Relaxed surfaces of MnSiO3 (P-1)

Miller indices refer to the conventional cell with roughly a = 6.7 Å, b = 7.6 Å, c = 11.9 Å, alpha = 105.7°, beta = 92.5°, gamma = 94.3°. A slab's termination, or an adsorbate's site, needn't be the most stable one. Unless it was free, the lattice is the bulk crystal's, which may come from another functional.

A (01-1) slab with CO added as an adsorbate (1 C, 20 Mn, 61 O and 20 Si atoms, net moment 20 μB), relaxed in r2SCAN with the first 50 atoms held:
102
Lattice="6.6886 0 0 1.0643 12.197 0 0 0 29.4724" pbc="T T F"
O 2.967 10.427 5.812
Mn 1.072 10.375 6.355
O 5.67 10.317 6.741
O 1.469 4.948 6.791
Si 4.052 10.299 6.947
O 4.231 4.462 7.412
Mn 6.269 4.987 7.391
O 1.27 8.598 7.499
Si 2.73 5.006 7.749
O 3.887 8.833 7.77
O 1.189 11.857 7.789
Mn 6.017 8.419 8.113
O 3.814 11.473 8.133
O 2.904 6.514 8.378
Si 2.525 8.088 8.369
Si 1.383 0.02 8.737
O 6.478 3.423 8.7
Mn 6.035 11.652 8.661
O 1.755 1.606 8.768
O 6.273 6.526 8.881
Mn 4.509 3.079 9.06
O 2.413 4.05 9.115
Si 1.169 2.997 9.402
O 6.002 9.85 9.635
O 4.759 1.078 9.832
O 2.349 8.385 9.957
O 2.118 11.782 10.257
Si 5.992 6.387 10.457
O 4.945 5.15 10.713
O 5.16 7.73 10.947
O 0.968 2.897 10.998
Mn 2.638 6.716 11.129
Si 5.605 9.304 11.089
Mn 2.021 9.967 11.146
Si 4.539 1.258 11.422
O 4.14 2.842 11.446
O 0.572 6.232 11.458
O 4.292 10.059 11.708
Mn 1.054 1.067 11.878
O 3.213 0.464 11.971
Si 4.36 4.345 12.039
O 6.868 9.492 12.096
O 2.938 5.016 12.334
O 5.731 0.853 12.432
Mn 0.939 4.318 12.546
Si 4.035 11.256 12.817
O 2.607 7.853 12.923
O 2.438 11.27 13.023
O 5.466 4.284 13.214
Mn 7.212 7.732 13.322
Mn 7.12 11.209 13.643
O 1.105 2.438 13.767
O 5.208 7.649 13.952
O 5.039 11.073 14.046
Si 3.61 7.669 14.156
Mn 5.628 2.402 14.43
O 0.842 5.875 14.538
O 3.631 1.706 14.648
Si 2.209 2.38 14.942
O 7.469 9.442 14.85
O 3.362 6.267 15.01
Mn 5.519 5.652 15.105
O 3.355 8.866 15.266
O 6.01 0.487 15.509
O 2.436 3.886 15.527
Si 2.032 5.47 15.549
Mn 3.944 0.004 15.839
Mn 5.645 8.945 15.831
Si 2.036 9.623 15.869
O 5.611 3.821 15.981
O 2.49 11.194 16.027
O 1.623 1.581 16.272
Si 0.585 0.334 16.518
O 5.56 7.129 16.719
O 5.313 10.531 17.013
O 1.8 5.645 17.14
O 1.595 9.071 17.307
Si 5.408 3.726 17.578
O 4.155 2.683 17.866
Mn 2.068 3.653 17.91
O 0.286 0.185 18.091
O 4.82 5.12 18.204
Si 5.181 6.708 18.233
O 6.782 3.298 18.288
Mn 1.546 7.269 18.304
O 3.666 0.213 18.57
Si 5.093 10.832 18.592
O 3.806 7.457 18.784
Mn 1.557 10.48 18.858
Si 3.832 1.713 19.218
O 6.403 7.085 19.222
O 3.721 10.098 19.161
O 6.316 10.313 19.506
Mn 0.294 1.717 19.583
O 2.328 2.251 19.555
Si 3.533 8.626 19.959
O 1.92 8.605 20.113
O 5.09 1.759 20.183
Mn 6.473 8.557 20.661
O 4.543 8.487 21.154
C 6.912 8.554 22.837
O 6.741 8.641 23.946

A (01-1) slab with CO added as an adsorbate (1 C, 20 Mn, 61 O and 20 Si atoms, net moment 18 μB), relaxed in r2SCAN with the first 50 atoms held:
102
Lattice="6.6886 0 0 1.0643 12.197 0 0 0 29.4724" pbc="T T F"
O 2.967 10.427 5.812
Mn 1.072 10.375 6.355
O 5.67 10.317 6.741
O 1.469 4.948 6.791
Si 4.052 10.299 6.947
O 4.231 4.462 7.412
Mn 6.269 4.987 7.391
O 1.27 8.598 7.499
Si 2.73 5.006 7.749
O 3.887 8.833 7.77
O 1.189 11.857 7.789
Mn 6.017 8.419 8.113
O 3.814 11.473 8.133
O 2.904 6.514 8.378
Si 2.525 8.088 8.369
Si 1.383 0.02 8.737
O 6.478 3.423 8.7
Mn 6.035 11.652 8.661
O 1.755 1.606 8.768
O 6.273 6.526 8.881
Mn 4.509 3.079 9.06
O 2.413 4.05 9.115
Si 1.169 2.997 9.402
O 6.002 9.85 9.635
O 4.759 1.078 9.832
O 2.349 8.385 9.957
O 2.118 11.782 10.257
Si 5.992 6.387 10.457
O 4.945 5.15 10.713
O 5.16 7.73 10.947
O 0.968 2.897 10.998
Mn 2.638 6.716 11.129
Si 5.605 9.304 11.089
Mn 2.021 9.967 11.146
Si 4.539 1.258 11.422
O 4.14 2.842 11.446
O 0.572 6.232 11.458
O 4.292 10.059 11.708
Mn 1.054 1.067 11.878
O 3.213 0.464 11.971
Si 4.36 4.345 12.039
O 6.868 9.492 12.096
O 2.938 5.016 12.334
O 5.731 0.853 12.432
Mn 0.939 4.318 12.546
Si 4.035 11.256 12.817
O 2.607 7.853 12.923
O 2.438 11.27 13.023
O 5.466 4.284 13.214
Mn 7.212 7.732 13.322
O 1.109 2.434 13.748
Mn 7.129 11.202 13.654
O 5.209 7.646 13.952
O 5.043 11.067 14.041
Si 3.612 7.679 14.157
Mn 5.632 2.39 14.418
O 0.835 5.871 14.531
O 3.63 1.693 14.647
Si 2.211 2.378 14.924
O 7.474 9.44 14.886
O 3.355 6.279 15.014
Mn 5.514 5.64 15.112
O 3.364 8.88 15.263
O 6.013 0.485 15.472
O 2.453 3.89 15.49
Si 2.029 5.469 15.537
Mn 5.645 8.936 15.846
Mn 5.012 12.18 15.824
Si 2.053 9.638 15.892
O 5.668 3.8 16.005
O 2.5 11.218 16.014
O 1.602 1.616 16.265
Si 0.572 0.349 16.509
O 5.531 7.111 16.709
O 5.298 10.531 17.018
O 1.786 5.615 17.131
O 1.66 9.094 17.347
Si 5.398 3.686 17.589
O 4.103 2.678 17.823
Mn 1.995 3.593 17.825
O 0.25 0.208 18.063
O 4.869 5.092 18.222
Si 5.218 6.686 18.236
O 6.737 3.173 18.34
Mn 1.632 7.271 18.305
O 3.66 0.195 18.609
Si 5.121 10.818 18.606
O 3.848 7.429 18.826
Mn 1.628 10.56 18.896
Si 3.797 1.715 19.174
O 6.477 7.06 19.172
O 3.761 10.075 19.204
O 2.279 2.242 19.506
O 6.375 10.326 19.482
Mn 0.275 1.794 19.716
Si 3.603 8.603 20.019
O 5.092 1.847 20.107
O 1.989 8.567 20.22
Mn 6.59 8.552 20.608
O 4.695 8.471 21.145
C 0.597 0.683 21.189
O 0.779 0.029 22.116

A (01-1) slab (20 Mn, 60 O and 20 Si atoms, net moment 20 μB), relaxed in r2SCAN with the first 50 atoms held:
100
Lattice="6.6886 0 0 1.0643 12.197 0 0 0 29.4724" pbc="T T F"
O 2.967 10.427 5.812
Mn 1.072 10.375 6.355
O 5.67 10.317 6.741
O 1.469 4.948 6.791
Si 4.052 10.299 6.947
O 4.231 4.462 7.412
Mn 6.269 4.987 7.391
O 1.27 8.598 7.499
Si 2.73 5.006 7.749
O 3.887 8.833 7.77
O 1.189 11.857 7.789
Mn 6.017 8.419 8.113
O 3.814 11.473 8.133
O 2.904 6.514 8.378
Si 2.525 8.088 8.369
Si 1.383 0.02 8.737
O 6.478 3.423 8.7
Mn 6.035 11.652 8.661
O 1.755 1.606 8.768
O 6.273 6.526 8.881
Mn 4.509 3.079 9.06
O 2.413 4.05 9.115
Si 1.169 2.997 9.402
O 6.002 9.85 9.635
O 4.759 1.078 9.832
O 2.349 8.385 9.957
O 2.118 11.782 10.257
Si 5.992 6.387 10.457
O 4.945 5.15 10.713
O 5.16 7.73 10.947
O 0.968 2.897 10.998
Mn 2.638 6.716 11.129
Si 5.605 9.304 11.089
Mn 2.021 9.967 11.146
Si 4.539 1.258 11.422
O 4.14 2.842 11.446
O 0.572 6.232 11.458
O 4.292 10.059 11.708
Mn 1.054 1.067 11.878
O 3.213 0.464 11.971
Si 4.36 4.345 12.039
O 6.868 9.492 12.096
O 2.938 5.016 12.334
O 5.731 0.853 12.432
Mn 0.939 4.318 12.546
Si 4.035 11.256 12.817
O 2.607 7.853 12.923
O 2.438 11.27 13.023
O 5.466 4.284 13.214
Mn 7.212 7.732 13.322
Mn 7.123 11.206 13.65
O 1.105 2.435 13.762
O 5.209 7.652 13.947
O 5.04 11.073 14.046
Si 3.612 7.67 14.153
Mn 5.629 2.401 14.428
O 0.841 5.878 14.54
O 3.633 1.705 14.642
Si 2.212 2.38 14.936
O 7.468 9.438 14.874
O 3.364 6.266 15
Mn 5.517 5.653 15.105
O 3.356 8.867 15.264
O 6.011 0.488 15.514
O 2.439 3.886 15.515
Si 2.036 5.469 15.543
Mn 3.943 0.006 15.839
Mn 5.632 8.95 15.829
Si 2.043 9.62 15.884
O 5.612 3.821 15.979
O 2.49 11.195 16.031
O 1.628 1.583 16.267
Si 0.589 0.338 16.52
O 5.526 7.136 16.711
O 5.294 10.532 17.013
O 1.815 5.643 17.135
O 1.638 9.07 17.334
Si 5.41 3.726 17.575
O 4.157 2.681 17.861
Mn 2.072 3.65 17.906
O 0.301 0.195 18.094
O 4.824 5.119 18.204
Si 5.196 6.705 18.232
O 6.786 3.298 18.282
Mn 1.609 7.26 18.314
O 3.664 0.213 18.578
Si 5.108 10.837 18.596
O 3.829 7.451 18.83
Mn 1.607 10.501 18.869
Si 3.834 1.717 19.219
O 6.452 7.068 19.18
O 3.748 10.093 19.199
O 6.36 10.335 19.476
Mn 0.299 1.727 19.592
O 2.332 2.258 19.553
Si 3.588 8.625 20.017
O 5.094 1.766 20.181
O 1.971 8.6 20.22
Mn 6.562 8.562 20.602
O 4.67 8.495 21.153

A (01-1) slab (20 Mn, 60 O and 20 Si atoms, net moment 20 μB), relaxed in HSE06+D4 with the first 50 atoms held:
100
Lattice="6.6886 0 0 1.0643 12.197 0 0 0 29.4724" pbc="T T F"
O 2.967 10.427 5.812
Mn 1.072 10.375 6.355
O 5.67 10.317 6.741
O 1.469 4.948 6.791
Si 4.052 10.299 6.947
O 4.231 4.462 7.412
Mn 6.269 4.987 7.391
O 1.27 8.598 7.499
Si 2.73 5.006 7.749
O 3.887 8.833 7.77
O 1.189 11.857 7.789
Mn 6.017 8.419 8.113
O 3.814 11.473 8.133
O 2.904 6.514 8.378
Si 2.525 8.088 8.369
Si 1.383 0.02 8.737
O 6.478 3.423 8.7
Mn 6.035 11.652 8.661
O 1.755 1.606 8.768
O 6.273 6.526 8.881
Mn 4.509 3.079 9.06
O 2.413 4.05 9.115
Si 1.169 2.997 9.402
O 6.002 9.85 9.635
O 4.759 1.078 9.832
O 2.349 8.385 9.957
O 2.118 11.782 10.257
Si 5.992 6.387 10.457
O 4.945 5.15 10.713
O 5.16 7.73 10.947
O 0.968 2.897 10.998
Mn 2.638 6.716 11.129
Si 5.605 9.304 11.089
Mn 2.021 9.967 11.146
Si 4.539 1.258 11.422
O 4.14 2.842 11.446
O 0.572 6.232 11.458
O 4.292 10.059 11.708
Mn 1.054 1.067 11.878
O 3.213 0.464 11.971
Si 4.36 4.345 12.039
O 6.868 9.492 12.096
O 2.938 5.016 12.334
O 5.731 0.853 12.432
Mn 0.939 4.318 12.546
Si 4.035 11.256 12.817
O 2.607 7.853 12.923
O 2.438 11.27 13.023
O 5.466 4.284 13.214
Mn 7.212 7.732 13.322
Mn 7.12 11.204 13.64
O 1.106 2.434 13.744
O 5.204 7.648 13.931
O 5.037 11.07 14.041
Si 3.614 7.667 14.14
Mn 5.625 2.398 14.41
O 0.844 5.877 14.52
O 3.628 1.708 14.615
Si 2.213 2.38 14.907
O 7.47 9.432 14.852
O 3.364 6.263 14.98
Mn 5.516 5.652 15.08
O 3.357 8.865 15.243
O 6.01 0.487 15.493
O 2.436 3.884 15.486
Si 2.039 5.466 15.514
Mn 3.939 0.014 15.823
Mn 5.628 8.953 15.799
Si 2.044 9.618 15.851
O 5.609 3.82 15.953
O 2.486 11.192 15.996
O 1.63 1.576 16.232
Si 0.59 0.336 16.485
O 5.527 7.137 16.68
O 5.297 10.53 16.984
O 1.82 5.637 17.1
O 1.639 9.066 17.293
Si 5.409 3.725 17.542
O 4.157 2.683 17.83
Mn 2.071 3.641 17.864
O 0.31 0.19 18.054
O 6.784 3.301 18.242
O 4.826 5.12 18.167
Si 5.197 6.704 18.194
Mn 1.616 7.259 18.263
O 3.67 0.213 18.526
Si 5.111 10.837 18.559
O 3.833 7.454 18.789
Mn 1.612 10.492 18.815
O 6.455 7.065 19.134
Si 3.831 1.711 19.18
O 3.752 10.095 19.158
O 6.361 10.342 19.437
Mn 0.29 1.723 19.539
O 2.332 2.247 19.513
Si 3.586 8.628 19.972
O 5.081 1.754 20.147
O 1.972 8.605 20.167
Mn 6.554 8.563 20.549
O 4.656 8.497 21.114
